Relaxed structures from a DFT study of Ta2O5 (C2/m)

They can include metastable forms and reference structures, such as a clean host or a free molecule. Learned potentials proposed many of the starting structures, and made any amorphous part.

A crystal (Ta2O5), relaxed in rev-vdW-DF2:
{"group": "C2", "cell": {"a": 39.213, "b": 3.849, "c": 3.89, "beta": 90.31}, "sites": [["O", "2a", 0, 0.9934, 0], ["O", "4c", 0.0498, 0.9934, 0.5073], ["O", "4c", 0.0617, 0.4934, 0.0013], ["O", "4c", 0.105, 0.9934, 0.9987], ["O", "4c", 0.1169, 0.4931, 0.4927], ["O", "4c", 0.1667, 0.494, 0], ["O", "4c", 0.2165, 0.4949, 0.5073], ["O", "4c", 0.2284, 0.9946, 0.0013], ["Ta", "4c", 0.0486, 0.9934, 0.0248], ["Ta", "4c", 0.1181, 0.4935, 0.9751], ["Ta", "4c", 0.2153, 0.4945, 0.0249]]}
